Relaxed structures from a DFT study of an O vacancy holding one H in amorphous In-Ga oxide (In:Ga = 3:1)

They can include metastable forms and reference structures, such as a clean host or a free molecule. Learned potentials proposed many of the starting structures, and made any amorphous part.

A periodic cell (Ga18HIn54O107, charge +1), relaxed in HSE06:
180
Lattice="13.3473 0 0 0 13.3473 0 0 0 13.3473" pbc="T T T"
In 8.316 12.071 0.047
In 10.204 4.505 0.061
In 5.828 9.811 0.1
O 10.255 0.292 0.215
O 7.366 0.656 0.334
O 3.609 4.904 0.338
In 8.019 7.056 0.279
Ga 5.475 5.19 0.51
O 4.338 0.636 0.623
In 3.724 2.703 0.808
O 5.775 3.393 0.758
In 10.463 9.934 0.828
O 1.846 1.576 0.887
In 0.276 10.951 0.991
In 1.841 5.833 1.183
O 9.436 6.023 1.314
In 3.053 9.067 1.32
O 13.328 6.863 1.371
O 6.856 11.079 1.382
O 11.575 3.892 1.47
O 6.33 6.484 1.478
In 0.055 2.521 1.605
In 2.653 13.064 1.576
In 7.408 2.39 1.661
O 8.968 8.657 1.742
O 9.492 11.628 1.823
O 3.309 11.115 2.037
O 5.043 9.209 2.076
O 11.96 10.018 2.244
Ga 10.405 13.28 2.174
O 3.058 7.142 2.28
O 1.254 9.456 2.309
O 11.769 1.299 2.45
O 1 4.398 2.476
O 0.832 12.28 2.566
In 12.442 5.347 2.844
Ga 9.609 7.204 2.759
O 9.048 1.065 2.872
O 3.621 2.997 2.889
O 8.442 3.774 2.944
In 8.083 10.323 2.945
In 12.975 8.284 3.011
In 5.16 11.276 3.04
In 10.336 2.774 3.204
In 5.628 7.508 3.163
O 6.333 1.597 3.295
O 11.316 7.067 3.285
O 3.934 13.282 3.413
O 0.886 1.929 3.519
Ga 4.572 1.672 3.676
O 11.375 12.445 3.692
In 1.901 10.867 3.809
In 13.132 0.272 3.909
Ga 7.662 5.103 3.975
O 6.88 8.966 4.004
Ga 11.442 10.664 4.009
O 6.896 11.807 4.012
O 5.868 5.568 4.081
O 8.436 6.785 4.078
O 11.709 3.942 4.168
In 2.028 3.453 4.256
O 0.435 6.651 4.309
In 2.463 7.088 4.253
O 9.714 10.016 4.297
In 7.615 0.365 4.411
O 12.856 9.666 4.687
O 3.884 10.94 4.792
O 4.322 7.716 4.961
O 2.07 9.098 5.105
O 2.816 5.211 5.17
O 1.476 12.517 5.173
O 3.878 1.822 5.437
O 10.135 2.159 5.532
In 3.535 12.958 5.553
O 8.101 4.619 5.681
In 7.582 8.154 5.73
Ga 3.955 9.388 5.823
Ga 9.326 10.942 5.845
O 8.853 12.7 5.771
O 12.505 0.793 5.889
In 4.801 5.635 5.898
O 7.299 1.728 6.053
In 11.953 3.12 6.051
O 0.647 3.633 6.142
Ga 8.628 2.976 6.162
Ga 0.555 9.217 6.186
In 0.345 5.787 6.278
O 11.043 11.273 6.373
O 5.342 13.079 6.542
In 10.636 0.149 6.561
O 5.714 9.563 6.567
O 11.692 5.352 6.655
O 6.345 6.859 6.851
O 8.303 9.865 6.882
In 5.311 1.939 6.992
In 0.462 12.715 6.989
O 8.997 7.136 7.24
O 0.467 7.689 7.169
O 5.554 4.114 7.256
In 6.305 11.4 7.314
O 0.362 10.592 7.363
In 7.742 5.428 7.61
Ga 10.736 6.559 7.582
O 3.351 9.348 7.628
O 3.926 6.372 7.837
O 2.597 12.358 7.793
O 8.768 3.547 7.942
O 0.984 1.16 8.18
In 5.154 8.25 8.21
O 11.294 8.275 8.156
In 11.809 10.589 8.221
O 9.668 0.801 8.334
O 11.926 2.729 8.286
In 0.704 3.261 8.349
O 0.978 5.271 8.283
O 12.098 12.728 8.296
In 7.683 1.445 8.519
O 3.839 1.898 8.578
In 8.923 8.853 8.658
Ga 3.218 10.822 8.743
Ga 2.604 0.545 8.811
O 7.533 12.314 8.754
Ga 2.416 6.226 8.882
In 5.027 4.948 9.103
O 5.003 11.229 9.055
O 10.348 5.588 9.181
In 13.111 7.944 9.241
O 6.948 8.693 9.251
In 10.328 3.498 9.426
O 10.038 10.65 9.389
In 12.52 0.94 9.583
O 6.977 5.658 9.612
In 9.502 12.607 9.724
H 6.298 2.818 9.844
O 1.678 7.571 9.833
O 3.156 4.884 9.999
O 4.552 7.641 10.212
O 12.641 9.893 10.158
O 2.389 10.37 10.307
O 0.367 2.605 10.396
O 5.776 3.397 10.441
In 6.262 12.201 10.399
O 8.65 2.719 10.501
O 9.572 8.112 10.485
O 2.774 0.344 10.606
In 4.219 1.917 10.665
Ga 10.463 6.536 10.766
O 10.847 0.578 10.924
O 12.291 6.882 10.916
In 6.519 7.443 10.853
O 0.02 13.044 11.074
O 5.708 0.688 11.236
In 10.767 9.67 11.229
In 2.871 8.485 11.274
O 8.275 12.946 11.349
In 7.646 4.325 11.392
In 0.757 11.101 11.379
O 11.151 3.802 11.535
Ga 12.838 3.246 11.904
In 2.379 4.745 11.87
O 9.227 5.778 11.96
O 3.018 2.715 12.094
In 1.504 0.87 12.205
In 9.051 1.414 12.156
O 6.432 5.715 12.313
O 5.989 11.653 12.379
O 1.888 6.779 12.525
O 7.104 8.488 12.516
O 9.409 10.566 12.504
Ga 11.823 13.324 12.476
In 13.225 7.628 12.71
O 0.974 9.471 12.758
O 12.837 1.611 12.915
O 0.633 4.272 12.895
O 11.378 8.561 12.906
O 3.984 9.087 12.863
Ga 5.73 0.097 12.988
O 12.134 11.544 12.987
O 8.574 3.183 13.241
O 1.615 12.255 13.155

A periodic cell (Ga18HIn54O107, charge +1), relaxed in r2SCAN:
180
Lattice="13.3473 0 0 0 13.3473 0 0 0 13.3473" pbc="T T T"
In 10.186 4.581 0.113
In 5.867 9.786 0.133
O 10.356 0.282 0.235
In 8.41 12.256 0.151
O 3.59 4.881 0.287
In 7.98 7.04 0.254
O 4.239 0.604 0.512
O 7.235 0.593 0.482
Ga 5.447 5.205 0.493
O 5.78 3.405 0.709
In 3.735 2.698 0.787
In 10.405 9.939 0.821
O 1.856 1.585 0.891
In 0.285 10.913 0.97
In 1.805 5.8 1.138
O 9.411 6.074 1.344
In 3.059 9.052 1.303
O 13.274 6.852 1.355
O 6.862 11.133 1.379
O 11.555 3.9 1.488
O 6.3 6.485 1.489
In 7.41 2.398 1.631
In 0.09 2.529 1.624
In 2.622 13.069 1.611
O 8.919 8.702 1.748
O 9.538 11.66 1.879
O 3.289 11.104 2.042
O 5.05 9.205 2.079
O 3.039 7.111 2.227
O 11.934 10.044 2.227
Ga 10.47 13.31 2.224
O 1.235 9.434 2.276
O 11.807 1.332 2.492
O 0.995 4.397 2.498
O 0.787 12.271 2.548
Ga 9.561 7.258 2.785
O 9.072 1.079 2.86
O 3.64 3.026 2.878
O 8.437 3.795 2.941
In 12.428 5.368 2.859
In 12.944 8.296 3.003
In 8.073 10.366 2.961
In 5.158 11.28 3.045
O 6.319 1.594 3.244
In 10.331 2.804 3.226
In 5.666 7.499 3.188
O 11.268 7.097 3.324
O 3.939 13.29 3.405
O 0.959 1.897 3.528
Ga 4.576 1.691 3.675
O 11.374 12.475 3.747
In 1.869 10.858 3.799
In 13.153 0.28 3.944
Ga 7.646 5.106 3.987
O 8.308 6.849 4.033
O 6.822 9.055 4.025
Ga 11.438 10.685 4.016
O 5.843 5.517 4.093
O 6.894 11.829 4.051
O 11.742 3.943 4.189
In 2.448 7.063 4.203
In 2.053 3.445 4.283
O 0.401 6.655 4.281
O 9.712 10.016 4.315
In 7.613 0.4 4.398
O 12.883 9.722 4.671
O 3.865 10.944 4.795
O 4.313 7.695 4.92
O 2.052 9.073 5.047
O 2.785 5.222 5.193
O 1.459 12.532 5.154
O 3.886 1.829 5.442
O 10.128 2.168 5.555
In 3.546 12.96 5.565
O 8.217 4.696 5.679
In 7.502 8.228 5.761
Ga 3.937 9.359 5.774
Ga 9.326 10.987 5.841
O 8.827 12.738 5.816
O 12.504 0.846 5.918
O 7.251 1.832 5.921
In 4.779 5.621 5.917
In 11.976 3.103 6.069
Ga 8.612 3.002 6.154
O 0.673 3.643 6.168
Ga 0.576 9.243 6.18
In 0.306 5.8 6.259
O 11.051 11.29 6.368
In 10.61 0.198 6.623
O 11.638 5.378 6.648
O 5.669 9.533 6.56
O 5.378 13.068 6.554
O 6.297 6.885 6.846
O 8.233 9.99 6.905
In 5.38 1.923 6.985
In 0.474 12.761 6.992
O 0.397 7.713 7.136
O 8.948 7.227 7.231
O 5.62 4.129 7.263
In 6.36 11.376 7.295
O 0.414 10.612 7.386
Ga 10.689 6.624 7.538
O 3.209 9.238 7.526
In 7.693 5.473 7.599
O 2.58 12.379 7.743
O 3.91 6.333 7.85
O 8.734 3.578 7.944
O 1.046 1.188 8.227
In 5.075 8.255 8.223
O 11.243 8.328 8.16
In 11.814 10.613 8.218
O 11.962 2.749 8.295
O 0.866 5.348 8.299
O 12.095 12.765 8.274
O 9.564 0.857 8.378
In 0.785 3.305 8.381
O 3.901 1.902 8.56
Ga 3.006 10.725 8.598
In 8.874 8.931 8.681
Ga 2.683 0.543 8.827
In 7.62 1.8 8.788
Ga 2.382 6.224 8.866
O 4.827 11.02 8.872
O 7.363 12.131 9.018
In 5.012 4.869 9.157
O 10.318 5.664 9.168
In 13.073 7.909 9.217
O 6.887 8.752 9.246
In 10.363 3.587 9.357
O 10.02 10.722 9.389
In 12.563 0.962 9.574
O 6.99 5.705 9.613
In 9.322 12.64 9.704
O 1.658 7.595 9.801
O 3.024 4.787 9.908
O 12.633 9.89 10.139
O 4.509 7.604 10.22
O 2.369 10.356 10.267
O 0.392 2.643 10.422
In 5.768 11.981 10.356
O 8.713 2.781 10.466
O 9.525 8.202 10.522
O 3.022 0.255 10.594
In 4.424 1.946 10.647
O 5.726 3.517 10.569
Ga 10.402 6.622 10.763
In 6.504 7.464 10.841
O 10.931 0.475 10.909
O 12.25 6.848 10.911
O 0.156 13.072 11.022
O 5.869 0.578 11.226
In 10.762 9.779 11.233
H 7.441 0.369 11.323
In 2.828 8.457 11.294
In 7.526 4.288 11.361
In 0.752 11.077 11.357
O 8.367 0.013 11.466
O 11.074 3.499 11.636
In 2.346 4.659 11.823
O 9.253 5.753 11.947
O 3.029 2.634 12.041
Ga 12.851 3.156 11.962
In 9.601 1.715 12.127
In 1.659 0.835 12.176
O 6.478 5.79 12.358
O 5.872 11.589 12.358
O 1.833 6.71 12.473
O 7.162 8.535 12.483
O 9.402 10.747 12.491
Ga 11.94 13.254 12.452
In 13.183 7.613 12.691
O 1.013 9.411 12.723
O 4.016 9.04 12.848
O 12.197 11.453 12.845
O 12.881 1.525 12.937
O 11.328 8.582 12.884
Ga 5.694 0.005 13.033
O 0.617 4.209 12.955
O 1.626 12.22 13.151
O 8.6 3.186 13.263

A periodic cell (Ga18HIn54O107, charge +1), relaxed in HSE06:
180
Lattice="13.3473 0 0 0 13.3473 0 0 0 13.3473" pbc="T T T"
In 10.161 4.571 0.106
In 5.853 9.775 0.126
O 10.363 0.298 0.23
In 7.95 7.031 0.249
In 8.436 12.259 0.164
O 3.583 4.88 0.306
O 4.244 0.611 0.529
O 7.232 0.567 0.495
Ga 5.442 5.2 0.496
O 5.767 3.408 0.738
In 3.731 2.695 0.803
In 10.41 9.934 0.81
O 1.858 1.58 0.908
In 0.302 10.926 0.979
In 1.802 5.824 1.131
O 9.384 6.074 1.318
O 13.282 6.864 1.347
In 3.072 9.056 1.335
O 6.909 11.091 1.334
O 11.546 3.913 1.471
O 6.268 6.506 1.478
In 7.401 2.391 1.622
In 0.082 2.523 1.616
In 2.64 13.065 1.616
O 8.939 8.701 1.744
O 9.563 11.659 1.874
O 5.063 9.213 2.093
O 3.303 11.104 2.055
O 3.005 7.126 2.244
O 11.947 10.027 2.199
Ga 10.483 13.316 2.221
O 1.241 9.453 2.284
O 11.809 1.343 2.491
O 0.982 4.407 2.467
O 0.814 12.276 2.562
In 12.423 5.365 2.841
Ga 9.568 7.246 2.765
O 9.086 1.081 2.854
O 3.63 2.993 2.894
O 8.43 3.788 2.93
In 8.078 10.356 2.945
In 12.959 8.291 2.997
In 5.157 11.273 3.054
O 6.322 1.58 3.228
In 10.324 2.808 3.205
In 5.674 7.508 3.198
O 11.283 7.091 3.272
O 3.942 13.278 3.411
O 0.919 1.935 3.537
Ga 4.586 1.674 3.692
O 11.417 12.466 3.713
In 1.888 10.87 3.805
In 13.167 0.286 3.944
Ga 7.659 5.106 3.988
O 8.349 6.831 4.038
O 6.858 9.031 4.029
Ga 11.434 10.677 3.955
O 6.899 11.836 3.985
O 5.862 5.546 4.094
In 2.029 3.485 4.237
O 11.699 3.967 4.173
In 2.445 7.067 4.22
O 0.408 6.649 4.289
O 9.714 10.047 4.305
In 7.626 0.396 4.37
O 12.835 9.691 4.665
O 3.871 10.935 4.799
O 4.302 7.706 4.92
O 2.032 9.087 5.051
O 2.82 5.211 5.154
O 1.481 12.536 5.166
O 3.942 1.772 5.465
O 10.128 2.176 5.564
In 3.567 12.948 5.572
O 8.191 4.676 5.682
In 7.508 8.223 5.772
Ga 3.929 9.359 5.788
Ga 9.326 10.996 5.838
O 8.854 12.749 5.758
O 12.499 0.833 5.908
O 7.251 1.818 5.892
In 4.788 5.609 5.909
In 11.961 3.111 6.036
O 0.635 3.673 6.137
Ga 8.6 2.989 6.156
Ga 0.54 9.245 6.167
In 0.274 5.819 6.272
O 11.017 11.323 6.423
In 10.609 0.199 6.624
O 5.665 9.52 6.578
O 5.38 13.014 6.585
O 11.627 5.394 6.66
O 6.301 6.874 6.825
O 8.239 9.983 6.897
In 5.415 1.874 7.004
In 0.482 12.768 6.991
O 0.385 7.723 7.141
O 5.608 4.112 7.242
O 8.943 7.222 7.249
In 6.336 11.34 7.35
O 0.381 10.619 7.36
O 3.221 9.251 7.539
In 7.685 5.472 7.59
Ga 10.686 6.638 7.557
O 2.562 12.382 7.775
O 8.739 3.587 7.939
O 3.931 6.322 7.864
O 1.056 1.212 8.216
In 5.07 8.23 8.22
O 11.249 8.333 8.171
In 11.811 10.643 8.233
O 11.935 2.748 8.269
In 0.73 3.304 8.343
O 0.929 5.323 8.267
O 12.134 12.781 8.283
O 9.55 0.815 8.372
O 3.939 1.88 8.584
Ga 3.003 10.729 8.62
In 8.866 8.938 8.682
Ga 2.681 0.561 8.835
In 7.635 1.814 8.795
Ga 2.403 6.226 8.887
O 4.811 11.031 8.913
In 5.013 4.803 9.131
O 7.36 12.049 9.061
O 10.339 5.664 9.18
In 13.079 7.948 9.225
O 6.889 8.703 9.229
In 10.367 3.6 9.345
O 10.017 10.727 9.398
In 12.575 0.961 9.585
O 6.958 5.69 9.6
In 9.3 12.629 9.71
O 1.652 7.59 9.807
O 3.071 4.834 9.956
O 12.621 9.913 10.14
O 4.496 7.672 10.226
O 2.335 10.354 10.274
O 0.344 2.664 10.385
In 5.765 11.979 10.382
O 8.73 2.8 10.458
O 9.533 8.204 10.508
O 3.002 0.284 10.605
O 5.73 3.5 10.577
In 4.431 1.934 10.671
Ga 10.408 6.628 10.766
In 6.47 7.448 10.832
O 10.94 0.482 10.91
O 12.251 6.884 10.911
O 0.168 13.085 11.039
O 5.862 0.561 11.248
In 10.753 9.77 11.223
H 7.443 0.37 11.336
In 7.526 4.295 11.334
In 2.814 8.474 11.305
In 0.737 11.088 11.371
O 8.369 0.026 11.467
O 11.071 3.496 11.646
In 2.361 4.66 11.841
O 9.256 5.746 11.935
Ga 12.85 3.162 11.95
In 9.613 1.721 12.111
O 3.038 2.634 12.058
In 1.67 0.827 12.202
O 6.481 5.772 12.358
O 5.798 11.576 12.37
O 1.829 6.716 12.48
O 7.128 8.508 12.475
O 9.431 10.766 12.489
Ga 11.946 13.27 12.455
In 13.185 7.628 12.69
O 0.994 9.424 12.718
O 12.898 1.539 12.935
O 0.623 4.216 12.923
O 11.334 8.6 12.87
O 3.993 9.032 12.876
O 12.23 11.486 12.868
Ga 5.689 13.333 13.052
O 1.644 12.224 13.168
O 8.598 3.166 13.254

A periodic cell (Ga18HIn54O107, charge +1), relaxed in r2SCAN:
180
Lattice="13.3473 0 0 0 13.3473 0 0 0 13.3473" pbc="T T T"
In 10.183 4.515 0.032
In 5.843 9.79 0.139
In 8.321 12.057 0.06
O 10.303 0.257 0.222
O 7.393 0.648 0.329
O 3.602 4.918 0.281
In 8.005 7.013 0.258
Ga 5.455 5.216 0.494
O 4.33 0.641 0.563
O 5.78 3.409 0.694
In 3.726 2.725 0.782
O 1.855 1.588 0.914
In 10.42 9.874 0.858
In 0.262 10.949 0.984
In 1.833 5.81 1.147
O 9.439 6.016 1.325
In 3.027 9.066 1.281
O 13.316 6.864 1.355
O 6.828 11.11 1.433
O 11.554 3.89 1.457
O 6.328 6.465 1.509
In 7.416 2.422 1.628
In 0.072 2.536 1.628
In 2.657 13.067 1.573
O 8.918 8.65 1.767
O 9.492 11.625 1.848
O 3.307 11.114 2.034
O 5.019 9.196 2.08
O 3.057 7.129 2.247
O 11.947 10.056 2.238
Ga 10.434 13.281 2.167
O 1.248 9.458 2.316
O 11.801 1.307 2.457
O 1.001 4.401 2.483
O 0.813 12.288 2.565
O 9.075 1.083 2.828
In 12.431 5.37 2.813
Ga 9.573 7.197 2.772
O 3.643 3.054 2.86
O 8.433 3.784 2.968
In 12.955 8.303 2.996
In 8.079 10.332 2.976
In 5.167 11.263 3.055
O 6.307 1.52 3.161
In 10.349 2.798 3.194
In 5.625 7.495 3.176
O 11.287 7.09 3.296
O 3.915 13.303 3.409
Ga 4.573 1.694 3.615
O 0.928 1.93 3.553
O 11.359 12.474 3.716
In 1.902 10.886 3.811
In 13.141 0.284 3.925
Ga 7.647 5.102 4.007
O 6.824 9.011 4.02
Ga 11.438 10.692 4.032
O 5.847 5.533 4.112
O 8.364 6.816 4.069
O 6.894 11.8 4.089
O 11.771 3.935 4.154
In 2.451 7.113 4.223
In 7.65 0.374 4.328
In 2.055 3.472 4.271
O 0.413 6.678 4.271
O 9.718 10.012 4.322
O 12.876 9.713 4.672
O 3.889 10.975 4.819
O 4.316 7.724 4.96
O 2.081 9.12 5.104
O 2.784 5.245 5.177
O 1.488 12.555 5.182
O 3.917 1.9 5.398
O 10.168 2.176 5.53
In 3.548 13.014 5.557
O 8.185 4.684 5.71
In 7.545 8.198 5.747
O 7.321 1.872 5.779
Ga 3.952 9.402 5.827
Ga 9.326 10.988 5.848
O 8.842 12.745 5.785
O 12.519 0.83 5.914
In 4.766 5.653 5.92
In 12.001 3.111 6.047
Ga 8.678 3.011 6.166
O 0.682 3.679 6.196
In 0.279 5.828 6.234
Ga 0.561 9.259 6.177
O 11.055 11.302 6.365
In 10.617 0.202 6.596
O 11.621 5.375 6.599
O 5.704 9.568 6.573
O 5.357 13.143 6.564
In 5.504 2.053 6.798
O 6.309 6.884 6.874
O 8.272 9.939 6.889
In 0.457 12.745 6.997
O 0.456 7.725 7.132
O 8.954 7.203 7.241
O 5.541 4.157 7.297
In 6.355 11.425 7.267
O 0.368 10.621 7.365
In 7.716 5.458 7.629
Ga 10.691 6.587 7.552
O 3.333 9.332 7.639
O 3.867 6.369 7.821
O 2.52 12.335 7.853
O 8.731 3.552 7.967
O 11.27 8.294 8.144
O 1.046 1.251 8.201
In 5.134 8.238 8.219
In 11.816 10.588 8.221
O 11.94 2.764 8.294
O 0.757 5.418 8.32
O 12.076 12.765 8.301
O 9.637 0.919 8.359
In 0.692 3.375 8.421
H 4.699 0.595 8.463
O 4.137 1.398 8.54
In 8.896 8.915 8.671
In 7.627 1.702 8.76
Ga 2.332 6.224 8.815
Ga 3.212 10.805 8.754
O 7.564 12.263 8.759
Ga 2.499 0.452 8.954
O 4.975 11.335 9.004
In 4.987 5.015 9.203
O 10.308 5.613 9.155
In 13.088 7.888 9.214
O 6.9 8.801 9.278
In 10.328 3.52 9.438
O 10.052 10.674 9.397
In 12.515 0.995 9.579
O 7.015 5.706 9.624
In 9.504 12.656 9.667
O 2.945 4.724 9.824
O 1.686 7.597 9.798
O 4.57 7.469 10.211
O 12.66 9.868 10.153
O 2.427 10.365 10.343
O 0.383 2.651 10.431
In 6.324 12.116 10.407
O 8.626 2.685 10.499
O 5.628 3.568 10.542
O 9.532 8.143 10.501
O 2.892 0.398 10.689
In 4.373 1.976 10.745
Ga 10.412 6.553 10.756
O 10.869 0.601 10.929
O 12.256 6.855 10.905
In 6.58 7.471 10.856
O 0.109 13.083 11
O 5.82 0.659 11.218
In 10.781 9.703 11.241
In 2.884 8.439 11.265
In 7.483 4.257 11.358
In 0.747 11.091 11.382
O 8.325 12.914 11.353
O 11.133 3.767 11.524
In 2.347 4.719 11.799
Ga 12.824 3.249 11.94
O 9.195 5.757 11.935
O 2.983 2.707 12.085
In 1.529 0.9 12.221
In 9.07 1.392 12.177
O 6.469 5.783 12.353
O 6.016 11.625 12.398
O 1.876 6.754 12.465
O 7.153 8.527 12.525
O 9.394 10.535 12.533
Ga 11.851 13.322 12.451
In 13.216 7.614 12.685
O 4.022 9.034 12.84
O 1.009 9.446 12.79
O 12.186 11.513 12.848
O 12.846 1.6 12.921
O 0.625 4.274 12.933
O 11.37 8.544 12.911
Ga 5.755 0.082 12.983
O 8.563 3.172 13.229
O 1.605 12.259 13.158

A periodic cell (Ga18HIn54O107, charge +1), relaxed in HSE06:
180
Lattice="13.3473 0 0 0 13.3473 0 0 0 13.3473" pbc="T T T"
In 10.168 4.512 0.019
In 5.83 9.777 0.135
In 8.315 12.05 0.057
O 10.314 0.281 0.218
In 7.984 7.009 0.245
O 7.387 0.635 0.345
O 3.596 4.926 0.315
Ga 5.45 5.216 0.502
O 4.329 0.644 0.576
O 5.767 3.415 0.723
In 3.721 2.723 0.801
In 10.421 9.876 0.84
O 1.851 1.585 0.926
In 0.273 10.959 0.994
In 1.822 5.835 1.148
O 9.418 6.02 1.295
O 13.314 6.872 1.348
In 3.038 9.069 1.322
O 11.545 3.901 1.438
O 6.849 11.066 1.408
O 6.306 6.49 1.492
In 7.406 2.422 1.625
In 0.059 2.532 1.619
In 2.668 13.062 1.578
O 8.934 8.652 1.758
O 9.499 11.627 1.826
O 3.319 11.114 2.048
O 5.028 9.193 2.098
O 11.954 10.032 2.208
Ga 10.438 13.286 2.154
O 3.019 7.142 2.263
O 1.248 9.476 2.322
O 11.796 1.321 2.455
O 0.982 4.409 2.457
O 0.835 12.291 2.578
Ga 9.579 7.189 2.749
O 9.086 1.086 2.824
In 12.42 5.366 2.797
O 3.629 3.025 2.876
O 8.428 3.78 2.958
In 12.968 8.295 2.993
In 8.087 10.327 2.963
In 5.171 11.253 3.054
O 6.314 1.519 3.156
In 10.339 2.8 3.173
In 5.647 7.502 3.189
O 11.298 7.084 3.252
O 3.924 13.292 3.405
Ga 4.583 1.679 3.624
O 0.89 1.959 3.551
O 11.396 12.46 3.664
In 1.918 10.895 3.815
In 13.144 0.291 3.919
Ga 7.665 5.099 4.016
O 6.865 8.989 4.023
Ga 11.437 10.681 3.969
O 6.901 11.81 4.027
O 11.712 3.965 4.14
O 5.87 5.556 4.108
O 8.404 6.799 4.07
In 2.027 3.501 4.23
In 2.452 7.112 4.24
In 7.664 0.37 4.306
O 0.423 6.673 4.281
O 9.722 10.044 4.307
O 12.833 9.682 4.665
O 3.898 10.961 4.815
O 4.309 7.725 4.963
O 2.811 5.233 5.149
O 2.065 9.128 5.102
O 1.515 12.555 5.192
O 3.965 1.838 5.411
In 3.57 13 5.544
O 10.166 2.185 5.552
O 8.171 4.668 5.722
O 8.867 12.752 5.733
O 7.323 1.858 5.758
In 7.564 8.188 5.752
Ga 3.945 9.397 5.835
Ga 9.328 10.995 5.843
O 12.509 0.809 5.897
In 4.782 5.641 5.908
In 11.975 3.135 6.02
Ga 8.664 2.997 6.18
O 0.641 3.69 6.151
In 0.285 5.837 6.25
Ga 0.532 9.251 6.163
O 11.024 11.334 6.415
In 10.614 0.204 6.605
O 11.642 5.391 6.627
O 5.7 9.552 6.586
O 5.346 13.088 6.599
In 5.532 1.993 6.806
O 6.33 6.865 6.85
O 8.291 9.914 6.868
In 0.461 12.749 6.988
O 0.449 7.727 7.14
O 5.504 4.104 7.245
O 8.976 7.206 7.251
O 0.34 10.622 7.335
In 6.31 11.384 7.33
In 7.752 5.483 7.63
Ga 10.715 6.612 7.569
O 3.339 9.334 7.642
O 3.921 6.351 7.85
O 2.487 12.328 7.895
O 8.738 3.566 7.976
O 1.054 1.265 8.184
In 5.131 8.217 8.216
O 11.294 8.307 8.154
In 11.816 10.622 8.231
O 11.91 2.759 8.278
O 0.88 5.365 8.277
O 12.118 12.782 8.305
O 9.599 0.864 8.354
In 0.651 3.353 8.371
H 4.702 0.595 8.496
O 4.139 1.39 8.564
In 8.891 8.936 8.671
In 7.633 1.75 8.788
Ga 3.182 10.793 8.769
O 7.552 12.108 8.819
Ga 2.387 6.228 8.859
Ga 2.493 0.465 8.954
O 4.939 11.316 9.047
In 5.016 4.9 9.141
O 10.32 5.624 9.161
In 13.104 7.939 9.224
O 6.912 8.732 9.254
In 10.346 3.547 9.446
O 10.06 10.683 9.404
In 12.513 0.992 9.59
O 6.974 5.691 9.603
In 9.46 12.64 9.682
O 1.68 7.59 9.812
O 3.036 4.786 9.901
O 4.538 7.606 10.226
O 12.652 9.896 10.154
O 0.345 2.665 10.389
O 2.38 10.369 10.351
In 6.286 12.11 10.429
O 8.656 2.707 10.506
O 5.677 3.503 10.51
O 9.551 8.155 10.479
O 2.857 0.448 10.695
In 4.367 1.97 10.776
Ga 10.421 6.568 10.756
In 6.52 7.456 10.848
O 10.867 0.595 10.926
O 12.261 6.889 10.901
O 0.106 13.097 11.023
O 5.779 0.629 11.241
In 10.778 9.698 11.228
In 7.49 4.266 11.342
In 2.86 8.476 11.287
In 0.723 11.106 11.399
O 8.312 12.941 11.368
O 11.144 3.791 11.525
In 2.376 4.74 11.831
Ga 12.837 3.265 11.92
O 9.193 5.757 11.918
O 3.003 2.725 12.111
In 1.528 0.893 12.248
In 9.079 1.392 12.179
O 6.455 5.762 12.344
O 6.01 11.617 12.411
Ga 11.855 13.338 12.45
O 1.874 6.774 12.484
O 7.116 8.499 12.513
O 9.417 10.561 12.521
In 13.212 7.631 12.687
O 0.977 9.463 12.782
O 12.859 1.623 12.912
O 0.636 4.293 12.899
O 11.368 8.559 12.894
O 3.988 9.069 12.874
O 12.21 11.547 12.877
Ga 5.752 0.07 13.005
O 8.561 3.161 13.223
O 1.618 12.265 13.175
